Tetragonal TiNi5P from first principles

This crystal was derived from TiPt5P (P4/mmm; itself a constructed crystal) by replacing Pt by Ni.

Our DFT code relaxed the cell in r2SCAN, with our DFT code's soft PAW datasets, plane waves to 500 eV, Gaussian smearing of 0.1 eV. A copy was also relaxed with the hybrid HSE06 (our DFT code) and PBEsol (our DFT code).

Computing times, on virtual CPUs of a shared AMD EPYC server
Method | k-points | One run
r2SCAN (our DFT code) | 10×10×6 | 52 s on 1 CPU
PBEsol (our DFT code) | 10×10×6 | 21 s on 1 CPU
TPSS (VASP) | 10×10×6 | not given
mBEEF (VASP) | 10×10×6 | not given
HSE06 (our DFT code) | 8×8×5 | 39 s on 4 CPUs
HISS (our DFT code) | 8×8×5 | 47 s on 4 CPUs
One run is the wall time to compute the 7-atom cell from scratch, at fixed geometry with those k-points, plus any analysis of its bands, orbitals and charges, which differs between methods.

The properties listed below are for a state with no moment on Ni. The formation energy's elemental references include orthorhombic P. HSE06 tends to make a metal's bands too wide and its moments too large, so a GGA is often nearer to measurement. The density of states is a broadened average over interpolated bands, and can be 20% or more from the value at the Fermi level itself.

The crystal is tetragonal (P4/mmm). Its primitive cell in extended XYZ format, in Å:
7
Lattice="2.544 0 2.544 2.544 0 -2.544 0 6.2465 0" pbc="T T T"
P 2.544 3.123 0
Ti 0 0 0
Ni 2.544 0 0
Ni 1.272 1.805 -1.272
Ni 1.272 4.441 -1.272
Ni 1.272 1.805 1.272
Ni 1.272 4.441 1.272

Formation energy (eV/atom): r2SCAN gives −0.484, HSE06 gives −0.476, PBEsol gives −0.529
Volume per atom (Å³): r2SCAN gives 11.55, HSE06 gives 11.47, PBEsol gives 11.43
Bulk modulus (GPa): HSE06 gives 208, PBEsol gives 212
Density of states at E_F (states/eV per atom): r2SCAN gives 0.50, HSE06 gives 0.31, PBEsol gives 0.53
Shear modulus (GPa): HSE06 gives 71, PBEsol gives 80
Debye temperature from elasticity (K): HSE06 gives 452, PBEsol gives 477

It has no band gap in r2SCAN. It has none in HSE06 or HISS either.

At 0 K, r2SCAN finds no imaginary vibration at the zone centre.